Relaxed structures: P213 ZrOS(100) on Fm-3m YN(100)

2 cells of ZrOS(100) on 5 of YN(100), with [01-1] along [01-3]; the film is strained by −4.3% and −4.3% in the plane and +4.9% along its normal. The learned potential PET-MAD placed the film on the substrate, for up to three pairs of terminations. DFT then relaxed up to 6 Å on each side of the interface, with the rest of the substrate held and the rest of the film rigid, and the same atoms of each slab alone.

The interface (50 N, 28 O, 28 S, 50 Y and 28 Zr atoms), relaxed in r2SCAN+rVV10:
184
Lattice="3.4554 6.9108 0 -6.9108 3.4554 0 0 0 57.6" pbc="T T F"
Y -1.728 1.726 6.854
N -3.46 3.452 6.891
N -0.005 3.452 6.891
Y -5.183 5.181 6.854
Y -1.728 5.181 6.854
Y 1.728 5.181 6.854
N -3.46 6.907 6.891
N -0.005 6.907 6.891
N 3.451 6.907 6.891
Y -1.728 8.636 6.854
N -1.733 1.727 9.218
Y -6.907 3.456 9.235
Y -3.452 3.456 9.235
Y 0.003 3.456 9.235
N -5.188 5.182 9.218
N -1.733 5.182 9.218
N 1.723 5.182 9.218
Y -3.452 6.911 9.235
Y 0.003 6.911 9.235
N -1.733 8.638 9.218
N 0 0 11.688
Y -1.728 1.728 11.688
N -3.455 3.455 11.688
N 0 3.455 11.688
Y -5.183 5.183 11.688
Y -1.728 5.183 11.688
Y 1.728 5.183 11.688
N -3.455 6.911 11.688
N 0 6.911 11.688
Y -1.728 8.639 11.688
Y 0 0 14.131
N -1.728 1.728 14.131
Y -3.455 3.455 14.131
Y 0 3.455 14.131
N -5.183 5.183 14.131
N -1.728 5.183 14.131
N 1.728 5.183 14.131
Y -3.455 6.911 14.131
Y 0 6.911 14.131
N -1.728 8.639 14.131
N 0 0 16.575
Y -1.728 1.728 16.575
N -3.455 3.455 16.575
N 0 3.455 16.575
Y -5.183 5.183 16.575
Y -1.728 5.183 16.575
Y 1.728 5.183 16.575
N -3.455 6.911 16.575
N 0 6.911 16.575
Y -1.728 8.639 16.575
Y 0 0 19.018
N -1.728 1.728 19.018
Y -3.455 3.455 19.018
Y 0 3.455 19.018
N -5.183 5.183 19.018
N -1.728 5.183 19.018
N 1.728 5.183 19.018
Y -3.455 6.911 19.018
Y 0 6.911 19.018
N -1.728 8.639 19.018
N 0 0 21.461
Y -1.728 1.728 21.461
N -3.455 3.455 21.461
N 0 3.455 21.461
Y -5.183 5.183 21.461
Y -1.728 5.183 21.461
Y 1.728 5.183 21.461
N -3.455 6.911 21.461
N 0 6.911 21.461
Y -1.728 8.639 21.461
Y 0 0 23.905
N -1.728 1.728 23.905
Y -3.455 3.455 23.905
Y 0 3.455 23.905
N -5.183 5.183 23.905
N -1.728 5.183 23.905
N 1.728 5.183 23.905
Y -3.455 6.911 23.905
Y 0 6.911 23.905
N -1.728 8.639 23.905
Y -1.752 1.687 26.316
N -3.467 3.445 26.326
Y -5.178 5.195 26.343
Y -1.691 5.233 26.326
N 0.02 3.471 26.354
Y 1.739 5.165 26.368
N 0.003 6.928 26.357
N -3.466 6.967 26.385
Y -1.744 8.64 26.352
N -3.458 10.294 26.392
N -1.68 1.7 28.559
N -5.187 5.121 28.623
N -1.698 5.261 28.573
Y -0.13 3.367 28.722
Y -3.356 3.548 28.662
Y 0.029 0.111 28.865
Y 0.035 6.964 28.933
Y -3.431 6.747 28.963
N 1.556 5.037 29.121
N -1.64 8.75 29.126
O -4.021 6.693 31.148
O 0.356 7.807 31.095
Zr 1.507 4.62 31.178
Zr -1.147 9.134 31.217
S -2.635 3.969 31.343
S 3.038 6.47 31.587
S 0.179 2.596 32.117
O 0.168 5.445 32.551
O -4.989 3.615 32.773
Zr -4.187 5.443 32.834
S -1.814 7.503 32.865
Zr 0.827 7.268 33.068
Zr -0.966 4.255 33.854
Zr -2.764 9.556 34.098
O -2.706 5.251 34.301
O 2.442 7.158 34.398
S -4.611 7.599 34.416
S -2.882 2.429 34.535
O -0.323 3.287 35.544
S -0.187 6.182 35.452
S -5.338 4.529 35.568
O -2.114 8.443 35.699
Zr -2.789 6.531 35.984
Zr -1.036 1.446 36.079
Zr -4.287 2.557 36.93
Zr 0.896 4.285 36.93
O -2.609 1.5 37.409
O -4.337 6.683 37.409
S -2.47 4.437 37.509
S 2.713 6.165 37.509
S 0.022 2.388 38.471
S -1.705 7.571 38.471
O -5.018 3.579 38.572
O 0.165 5.307 38.572
Zr -4.308 5.429 39.052
Zr 0.876 7.157 39.052
Zr -1.052 4.31 39.923
Zr -2.78 9.493 39.923
O -2.734 5.367 40.399
O 2.449 7.094 40.399
S -2.872 2.431 40.5
S -4.6 7.614 40.5
S -5.366 4.48 41.465
S -0.183 6.208 41.465
O -0.324 3.289 41.566
O -2.052 8.472 41.566
Zr -1.039 1.437 42.043
Zr -2.767 6.62 42.043
Zr -4.287 2.557 42.915
Zr 0.896 4.285 42.915
O -2.609 1.5 43.395
O -4.337 6.683 43.395
S -2.47 4.437 43.494
S 2.713 6.165 43.494
S 0.022 2.388 44.457
S -1.705 7.571 44.457
O -5.018 3.579 44.558
O 0.165 5.307 44.558
Zr -4.308 5.429 45.038
Zr 0.876 7.157 45.038
Zr -1.033 4.285 45.917
Zr -2.761 9.468 45.917
O -2.718 5.357 46.363
O 2.466 7.085 46.363
S -2.888 2.426 46.465
S -4.616 7.609 46.465
S -5.37 4.482 47.478
S -0.187 6.21 47.478
O -0.348 3.281 47.607
O -2.076 8.464 47.607
Zr -1.058 1.42 47.988
Zr -2.786 6.603 47.988
Zr -4.402 2.598 49.002
Zr 0.781 4.326 49.002
O -2.661 1.582 49.337
O -4.388 6.765 49.337
S -2.481 4.489 49.443
S 2.702 6.216 49.443
S 0.049 2.31 50.62
S -1.679 7.493 50.62
O -4.819 3.55 50.746
O 0.364 5.278 50.746
Zr -4.367 5.382 50.766
Zr 0.816 7.11 50.766

The strained slab of P213 ZrOS(100) alone (28 O, 28 S and 28 Zr atoms), relaxed in r2SCAN+rVV10:
84
Lattice="3.4554 6.9108 0 -6.9108 3.4554 0 0 0 33.6" pbc="T T F"
O -2.727 1.367 7.046
Zr -4.2 2.542 7.011
Zr 0.981 4.269 7.012
O -4.456 6.55 7.045
S -2.439 4.37 7.164
S 2.743 6.097 7.166
S 0.006 2.421 8.345
S -1.722 7.604 8.344
O -4.99 3.654 8.461
O 0.191 5.382 8.462
Zr -4.225 5.517 8.77
Zr 0.957 7.244 8.771
Zr -1.011 4.304 9.794
Zr -2.739 9.487 9.793
O -2.692 5.373 10.169
O 2.492 7.1 10.169
S -2.855 2.431 10.307
S -4.582 7.614 10.307
S -5.329 4.49 11.315
S -0.146 6.218 11.315
O -0.329 3.277 11.433
O -2.056 8.46 11.433
Zr -1.022 1.404 11.86
Zr -2.75 6.587 11.859
Zr -4.269 2.558 12.745
Zr 0.914 4.286 12.745
O -2.591 1.502 13.225
O -4.319 6.685 13.225
S -2.452 4.439 13.324
S 2.732 6.166 13.324
S 0.041 2.389 14.287
S -1.687 7.572 14.287
O -5 3.58 14.388
O 0.183 5.308 14.388
Zr -4.289 5.431 14.868
Zr 0.894 7.159 14.868
Zr -1.034 4.312 15.739
Zr -2.762 9.495 15.739
O -2.716 5.368 16.215
O 2.467 7.096 16.215
S -2.854 2.433 16.316
S -4.581 7.616 16.316
S -5.348 4.481 17.281
S -0.165 6.209 17.281
O -0.306 3.29 17.381
O -2.034 8.473 17.381
Zr -1.021 1.438 17.858
Zr -2.748 6.621 17.858
Zr -4.269 2.558 18.731
Zr 0.914 4.286 18.731
O -2.591 1.502 19.211
O -4.319 6.685 19.211
S -2.452 4.439 19.31
S 2.732 6.166 19.31
S 0.041 2.389 20.273
S -1.687 7.572 20.273
O -5 3.58 20.373
O 0.183 5.308 20.373
Zr -4.289 5.431 20.853
Zr 0.894 7.159 20.853
Zr -1.015 4.286 21.733
Zr -2.743 9.469 21.733
O -2.699 5.358 22.179
O 2.484 7.086 22.179
S -2.87 2.428 22.281
S -4.597 7.611 22.281
S -5.352 4.484 23.294
S -0.169 6.212 23.294
O -0.33 3.282 23.423
O -2.057 8.466 23.423
Zr -1.04 1.421 23.804
Zr -2.768 6.604 23.804
Zr -4.384 2.599 24.817
Zr 0.799 4.327 24.817
O -2.642 1.583 25.153
O -4.37 6.766 25.153
S -2.462 4.49 25.259
S 2.721 6.218 25.259
S 0.067 2.311 26.436
S -1.661 7.494 26.436
O -4.801 3.551 26.561
O 0.382 5.279 26.561
Zr -4.349 5.384 26.582
Zr 0.834 7.111 26.582

The interface (50 N, 28 O, 28 S, 50 Y and 28 Zr atoms), relaxed in r2SCAN+rVV10:
184
Lattice="3.4554 6.9108 0 -6.9108 3.4554 0 0 0 57.6" pbc="T T F"
Y -1.728 1.726 6.588
N -3.46 3.452 6.625
N -0.005 3.452 6.625
Y -5.183 5.181 6.588
Y -1.728 5.181 6.588
Y 1.728 5.181 6.588
N -3.46 6.907 6.625
N -0.005 6.907 6.625
N 3.451 6.907 6.625
Y -1.728 8.636 6.588
N -1.733 1.727 8.952
Y -6.907 3.456 8.969
Y -3.452 3.456 8.969
Y 0.003 3.456 8.969
N -5.188 5.182 8.952
N -1.733 5.182 8.952
N 1.723 5.182 8.952
Y -3.452 6.911 8.969
Y 0.003 6.911 8.969
N -1.733 8.638 8.952
N 0 0 11.422
Y -1.728 1.728 11.422
N -3.455 3.455 11.422
N 0 3.455 11.422
Y -5.183 5.183 11.422
Y -1.728 5.183 11.422
Y 1.728 5.183 11.422
N -3.455 6.911 11.422
N 0 6.911 11.422
Y -1.728 8.639 11.422
Y 0 0 13.865
N -1.728 1.728 13.865
Y -3.455 3.455 13.865
Y 0 3.455 13.865
N -5.183 5.183 13.865
N -1.728 5.183 13.865
N 1.728 5.183 13.865
Y -3.455 6.911 13.865
Y 0 6.911 13.865
N -1.728 8.639 13.865
N 0 0 16.309
Y -1.728 1.728 16.309
N -3.455 3.455 16.309
N 0 3.455 16.309
Y -5.183 5.183 16.309
Y -1.728 5.183 16.309
Y 1.728 5.183 16.309
N -3.455 6.911 16.309
N 0 6.911 16.309
Y -1.728 8.639 16.309
Y 0 0 18.752
N -1.728 1.728 18.752
Y -3.455 3.455 18.752
Y 0 3.455 18.752
N -5.183 5.183 18.752
N -1.728 5.183 18.752
N 1.728 5.183 18.752
Y -3.455 6.911 18.752
Y 0 6.911 18.752
N -1.728 8.639 18.752
N 0 0 21.195
Y -1.728 1.728 21.195
N -3.455 3.455 21.195
N 0 3.455 21.195
Y -5.183 5.183 21.195
Y -1.728 5.183 21.195
Y 1.728 5.183 21.195
N -3.455 6.911 21.195
N 0 6.911 21.195
Y -1.728 8.639 21.195
Y 0 0 23.639
N -1.728 1.728 23.639
Y -3.455 3.455 23.639
Y 0 3.455 23.639
N -5.183 5.183 23.639
N -1.728 5.183 23.639
N 1.728 5.183 23.639
Y -3.455 6.911 23.639
Y 0 6.911 23.639
N -1.728 8.639 23.639
Y -1.738 5.179 26.043
N -0.006 0.015 26.071
Y -1.739 1.754 26.067
N -3.425 3.487 26.077
N -0.011 3.485 26.12
Y -5.116 5.184 26.091
Y 1.736 5.181 26.082
N -3.426 6.898 26.101
N -0.044 6.863 26.101
Y -1.742 8.611 26.093
N -1.821 1.639 28.321
Y 0.001 0.076 28.409
N -5.12 5.209 28.394
N -1.858 8.728 28.361
Y 0.097 3.375 28.488
N 1.734 5.239 28.457
Y 0.081 6.923 28.518
Y -3.531 3.371 28.61
Y -3.482 7.041 28.733
N -1.69 4.965 29.034
O -3.138 3.257 30.925
S -0.275 2.345 31.05
S -1.167 7.248 30.976
O -4.326 7.394 31.018
Zr -1.654 4.631 31.065
Zr 2.777 5.695 31.94
Zr -3.053 1.708 32.241
Zr -4.929 6.041 32.41
O -2.943 5.466 32.65
S -5.416 3.408 32.747
S 0.3 4.997 32.865
O 1.956 7.313 32.856
O -0.757 7.825 33.991
S -3.76 7.893 34.027
S -2.055 3.021 34.119
O 0.935 2.479 34.172
Zr -1.811 6.093 34.31
Zr -0.345 0.973 34.514
Zr -4.255 2.468 35.386
Zr 0.919 4.173 35.4
O -6.124 3.22 35.789
O -0.873 5.003 35.83
S -3.781 5.105 35.916
S 1.322 6.816 35.994
S -0.057 2.408 36.913
S -1.784 7.591 36.913
O -2.99 2.546 37.013
O -4.718 7.729 37.013
Zr -1.936 4.225 37.493
Zr -3.664 9.408 37.493
Zr -4.785 6.157 38.365
Zr 0.399 7.885 38.365
O -2.931 5.446 38.84
O 2.253 7.174 38.84
S -5.196 3.574 38.941
S -0.013 5.302 38.941
S -2.061 2.808 39.907
S -3.788 7.991 39.907
O 0.872 2.672 40.007
O -0.856 7.855 40.007
Zr -0.181 0.989 40.484
Zr -1.908 6.172 40.484
Zr -4.246 2.518 41.357
Zr 0.937 4.245 41.357
O -6.099 3.226 41.836
O -0.915 4.954 41.836
S -3.833 5.1 41.935
S 1.351 6.827 41.935
S -0.057 2.408 42.898
S -1.784 7.591 42.898
O -2.99 2.546 42.999
O -4.718 7.729 42.999
Zr -1.936 4.225 43.479
Zr -3.664 9.408 43.479
Zr -4.785 6.157 44.35
Zr 0.399 7.885 44.35
O -2.931 5.446 44.826
O 2.253 7.174 44.826
S -5.196 3.574 44.927
S -0.013 5.302 44.927
S -2.07 2.794 45.91
S -3.797 7.977 45.91
O 0.872 2.684 46.003
O -0.855 7.867 46.003
Zr -0.15 0.985 46.441
Zr -1.878 6.168 46.441
Zr -4.185 2.468 47.438
Zr 0.998 4.196 47.438
O -6.088 3.164 47.765
O -0.905 4.892 47.765
S -3.859 5.057 47.863
S 1.324 6.784 47.863
S -0.116 2.324 48.834
S -1.843 7.507 48.834
O -2.957 2.513 49.169
O -4.685 7.696 49.169
Zr -1.908 4.32 49.472
Zr -3.636 9.503 49.472
Zr -4.816 5.81 50.138
Zr 0.367 7.538 50.138
O -3.073 5.397 50.728
O 2.11 7.125 50.728
S -5.293 3.406 51.017
S -0.11 5.133 51.017

The strained slab of P213 ZrOS(100) alone (28 O, 28 S and 28 Zr atoms), relaxed in r2SCAN+rVV10:
84
Lattice="3.4554 6.9108 0 -6.9108 3.4554 0 0 0 33.6" pbc="T T F"
S 0.232 6.597 6.509
S 0.048 2.42 6.908
O -2.946 3.108 7.109
O -4.287 7.595 7.154
Zr -1.456 4.26 7.562
Zr 2.402 5.945 7.772
Zr 0.19 8.469 8.307
Zr -4.807 6.142 8.438
S -5.44 3.445 8.715
O -2.794 5.597 8.651
O 1.89 7.49 9.027
S 0.259 5.16 9.199
S -2.068 3.091 10.031
O -0.869 7.873 10.021
S -3.833 8 10.063
O 0.931 2.533 10.165
Zr -1.898 6.147 10.481
Zr -0.291 1.002 10.56
Zr -4.265 2.517 11.448
Zr 0.928 4.183 11.482
O -6.108 3.235 11.865
O -0.911 5.003 11.933
S -3.823 5.117 11.994
S 1.323 6.858 12.062
S -0.06 2.426 12.983
S -1.787 7.609 12.983
O -2.993 2.564 13.084
O -4.721 7.747 13.084
Zr -1.939 4.243 13.564
Zr -3.667 9.426 13.564
Zr -4.787 6.175 14.435
Zr 0.396 7.903 14.435
O -2.933 5.464 14.911
O 2.25 7.192 14.911
S -5.199 3.592 15.012
S -0.016 5.32 15.012
S -2.063 2.826 15.977
S -3.791 8.009 15.977
O 0.869 2.69 16.078
O -0.858 7.873 16.078
Zr -0.184 1.007 16.555
Zr -1.911 6.19 16.555
Zr -4.249 2.536 17.427
Zr 0.934 4.263 17.427
O -6.101 3.244 17.907
O -0.918 4.972 17.907
S -3.835 5.118 18.006
S 1.348 6.845 18.006
S -0.06 2.426 18.969
S -1.787 7.609 18.969
O -2.993 2.564 19.07
O -4.721 7.747 19.07
Zr -1.939 4.243 19.55
Zr -3.667 9.426 19.55
Zr -4.787 6.175 20.421
Zr 0.396 7.903 20.421
O -2.933 5.464 20.896
O 2.25 7.192 20.896
S -5.199 3.592 20.998
S -0.016 5.32 20.998
S -2.072 2.812 21.981
S -3.8 7.995 21.981
O 0.87 2.702 22.074
O -0.858 7.885 22.074
Zr -0.153 1.002 22.511
Zr -1.881 6.186 22.511
Zr -4.188 2.486 23.509
Zr 0.995 4.213 23.509
O -6.091 3.182 23.835
O -0.908 4.91 23.835
S -3.862 5.075 23.934
S 1.321 6.802 23.934
S -0.118 2.342 24.905
S -1.846 7.525 24.905
O -2.96 2.531 25.24
O -4.687 7.714 25.24
Zr -1.911 4.338 25.543
Zr -3.638 9.521 25.543
Zr -4.818 5.828 26.209
Zr 0.365 7.556 26.209
O -3.076 5.415 26.798
O 2.108 7.143 26.798
S -5.296 3.424 27.088
S -0.113 5.151 27.088

The interface (50 N, 28 O, 28 S, 50 Y and 28 Zr atoms), relaxed in r2SCAN+rVV10:
184
Lattice="3.4554 6.9108 0 -6.9108 3.4554 0 0 0 60.48" pbc="T T F"
Y -1.728 1.726 7.258
N -3.46 3.452 7.295
N -0.005 3.452 7.295
Y -5.183 5.181 7.258
Y -1.728 5.181 7.258
Y 1.728 5.181 7.258
N -3.46 6.907 7.295
N -0.005 6.907 7.295
N 3.451 6.907 7.295
Y -1.728 8.636 7.258
N -1.733 1.727 9.622
Y -6.907 3.456 9.64
Y -3.452 3.456 9.64
Y 0.003 3.456 9.64
N -5.188 5.182 9.622
N -1.733 5.182 9.622
N 1.723 5.182 9.622
Y -3.452 6.911 9.64
Y 0.003 6.911 9.64
N -1.733 8.638 9.622
N 0 0 12.093
Y -1.728 1.728 12.093
N -3.455 3.455 12.093
N 0 3.455 12.093
Y -5.183 5.183 12.093
Y -1.728 5.183 12.093
Y 1.728 5.183 12.093
N -3.455 6.911 12.093
N 0 6.911 12.093
Y -1.728 8.639 12.093
Y 0 0 14.536
N -1.728 1.728 14.536
Y -3.455 3.455 14.536
Y 0 3.455 14.536
N -5.183 5.183 14.536
N -1.728 5.183 14.536
N 1.728 5.183 14.536
Y -3.455 6.911 14.536
Y 0 6.911 14.536
N -1.728 8.639 14.536
N 0 0 16.979
Y -1.728 1.728 16.979
N -3.455 3.455 16.979
N 0 3.455 16.979
Y -5.183 5.183 16.979
Y -1.728 5.183 16.979
Y 1.728 5.183 16.979
N -3.455 6.911 16.979
N 0 6.911 16.979
Y -1.728 8.639 16.979
Y 0 0 19.422
N -1.728 1.728 19.422
Y -3.455 3.455 19.422
Y 0 3.455 19.422
N -5.183 5.183 19.422
N -1.728 5.183 19.422
N 1.728 5.183 19.422
Y -3.455 6.911 19.422
Y 0 6.911 19.422
N -1.728 8.639 19.422
N 0 0 21.866
Y -1.728 1.728 21.866
N -3.455 3.455 21.866
N 0 3.455 21.866
Y -5.183 5.183 21.866
Y -1.728 5.183 21.866
Y 1.728 5.183 21.866
N -3.455 6.911 21.866
N 0 6.911 21.866
Y -1.728 8.639 21.866
Y 0 0 24.309
N -1.728 1.728 24.309
Y -3.455 3.455 24.309
Y 0 3.455 24.309
N -5.183 5.183 24.309
N -1.728 5.183 24.309
N 1.728 5.183 24.309
Y -3.455 6.911 24.309
Y 0 6.911 24.309
N -1.728 8.639 24.309
Y -1.742 1.721 26.653
Y -5.206 5.192 26.744
N -3.454 6.908 26.748
N -0.056 0.037 26.758
N -3.4 3.434 26.784
N -0.022 3.42 26.825
Y -1.717 5.173 26.793
Y 1.701 5.217 26.785
N 0.036 6.938 26.752
Y -1.69 8.59 26.751
N -5.148 5.184 29.028
N -1.671 8.761 28.972
N -1.657 5.124 29.087
N 1.725 5.171 29.137
Y -3.542 6.872 29.143
Y -3.373 10.277 29.135
Y -3.508 3.508 29.199
Y 0.058 3.503 29.282
Y -0.145 6.857 29.509
N -1.782 1.813 30.08
S -2.23 7.34 31.407
S -6.408 3.524 31.764
O 0.486 6.712 32.036
Zr -1.701 1.362 32.057
O -5.191 6.717 32.066
Zr -4.094 8.201 32.784
O -0.646 2.628 33.448
Zr -5.638 5.318 33.424
Zr -1.042 6.738 33.497
S -2.842 4.853 33.706
O -2.609 7.931 34.14
S 2.408 6.73 34.324
S -3.382 1.741 34.828
S 1.675 3.617 35.125
O -5.241 4.1 35.108
O -0.353 5.595 35.06
Zr -1.044 3.682 35.271
Zr -2.563 9.234 35.708
Zr 0.94 6.7 36.444
Zr -4.079 5.092 36.47
O -2.447 3.96 36.803
S -0.606 1.748 36.989
O 2.723 5.755 36.992
S -2.264 6.953 37.036
S -4.986 3.169 38
S 0.197 4.897 38
O -4.843 6.088 38.1
O 0.34 7.816 38.1
Zr -2.405 2.755 38.58
Zr -4.133 7.938 38.58
Zr -6.061 5.092 39.452
Zr -0.878 6.819 39.452
O -0.832 2.693 39.927
O -2.56 7.876 39.927
S -2.697 4.94 40.028
S 2.486 6.668 40.028
S -3.464 1.806 40.994
S 1.719 3.533 40.994
O -5.333 4.07 41.094
O -0.15 5.798 41.094
Zr -0.864 3.946 41.571
Zr -2.592 9.129 41.571
Zr -4.112 5.066 42.444
Zr 1.071 6.794 42.444
O -2.435 4.009 42.923
O 2.748 5.737 42.923
S -0.568 1.763 43.022
S -2.295 6.946 43.022
S -4.986 3.169 43.985
S 0.197 4.897 43.985
O -4.843 6.088 44.086
O 0.34 7.816 44.086
Zr -2.405 2.755 44.566
Zr -4.133 7.938 44.566
Zr -6.061 5.092 45.437
Zr -0.878 6.819 45.437
O -0.832 2.693 45.913
O -2.56 7.876 45.913
S -2.697 4.94 46.014
S 2.486 6.668 46.014
S -3.46 1.833 46.955
S 1.723 3.56 46.955
O -5.342 4.071 47.106
O -0.159 5.799 47.106
Zr -0.876 3.94 47.551
Zr -2.603 9.123 47.551
Zr -4.069 5.064 48.398
Zr 1.114 6.792 48.398
S -0.539 1.805 48.945
S -2.266 6.988 48.945
O -2.371 4.099 48.987
O 2.812 5.827 48.987
O -4.821 6.23 49.866
O 0.362 7.958 49.866
S -4.921 3.335 50.225
S 0.262 5.063 50.225
Zr -2.295 2.745 50.606
Zr -4.023 7.928 50.606
Zr 0.897 1.985 51.308
Zr -0.831 7.168 51.308
O -0.789 2.822 51.802
O -2.516 8.005 51.802
S -4.67 6.526 52.862
S 0.513 8.253 52.862

The strained slab of P213 ZrOS(100) alone (28 O, 28 S and 28 Zr atoms), relaxed in r2SCAN+rVV10:
84
Lattice="3.4554 6.9108 0 -6.9108 3.4554 0 0 0 35.84" pbc="T T F"
S -1.83 7.258 7.036
S -6.649 3.733 7.418
O -4.834 6.536 8.152
O 0.709 6.434 8.263
Zr -3.65 8.075 8.325
Zr -1.714 1.134 8.714
S -2.549 4.167 9.347
Zr -5.274 5.002 9.291
Zr -0.993 6.259 9.275
O -0.287 2.162 9.78
O -2.464 7.542 9.913
S 2.576 6.215 10.267
S 0.197 8.148 10.841
O -5.051 3.624 10.985
O -0.18 5.212 10.986
S -4.937 6.591 11.219
Zr -0.68 3.323 11.437
Zr -2.423 8.759 11.608
Zr -3.968 4.591 12.449
Zr 1.11 6.219 12.389
O -2.29 3.481 12.762
S -0.43 1.253 13.006
S -2.126 6.472 12.976
O -4.014 8.763 12.966
S -4.845 2.678 13.951
S 0.338 4.406 13.951
O -4.702 5.597 14.051
O 0.481 7.325 14.051
Zr -2.264 2.265 14.531
Zr -3.992 7.448 14.531
Zr -5.92 4.601 15.403
Zr -0.737 6.329 15.403
O -0.691 2.202 15.878
O -2.419 7.385 15.878
S -2.556 4.449 15.979
S 2.627 6.177 15.979
S -5.051 6.498 16.945
S 0.132 8.226 16.945
O -5.192 3.579 17.045
O -0.009 5.307 17.045
Zr -0.723 3.455 17.522
Zr -2.451 8.638 17.522
Zr -3.971 4.575 18.395
Zr 1.212 6.303 18.395
O -2.294 3.519 18.874
O -4.021 8.702 18.874
S -0.427 1.273 18.974
S -2.154 6.456 18.974
S -4.845 2.678 19.937
S 0.338 4.406 19.937
O -4.702 5.597 20.037
O 0.481 7.325 20.037
Zr -2.264 2.265 20.517
Zr -3.992 7.448 20.517
Zr -5.92 4.601 21.389
Zr -0.737 6.329 21.389
O -0.691 2.202 21.864
O -2.419 7.385 21.864
S -2.556 4.449 21.965
S 2.627 6.177 21.965
S -5.047 6.525 22.906
S 0.136 8.253 22.906
O -5.201 3.58 23.058
O -0.018 5.308 23.058
Zr -0.735 3.449 23.502
Zr -2.462 8.633 23.502
Zr -3.928 4.573 24.349
Zr 1.255 6.301 24.349
S -0.398 1.315 24.896
O -2.23 3.609 24.939
S -2.125 6.497 24.896
O -3.958 8.792 24.939
O -4.68 5.739 25.817
O 0.503 7.467 25.817
S -4.78 2.845 26.176
S 0.403 4.572 26.176
Zr -2.154 2.254 26.557
Zr -3.882 7.437 26.557
Zr -5.873 4.95 27.259
Zr -0.69 6.677 27.259
O -0.648 2.332 27.753
O -2.375 7.515 27.753
S -4.529 6.035 28.813
S 0.654 7.763 28.813
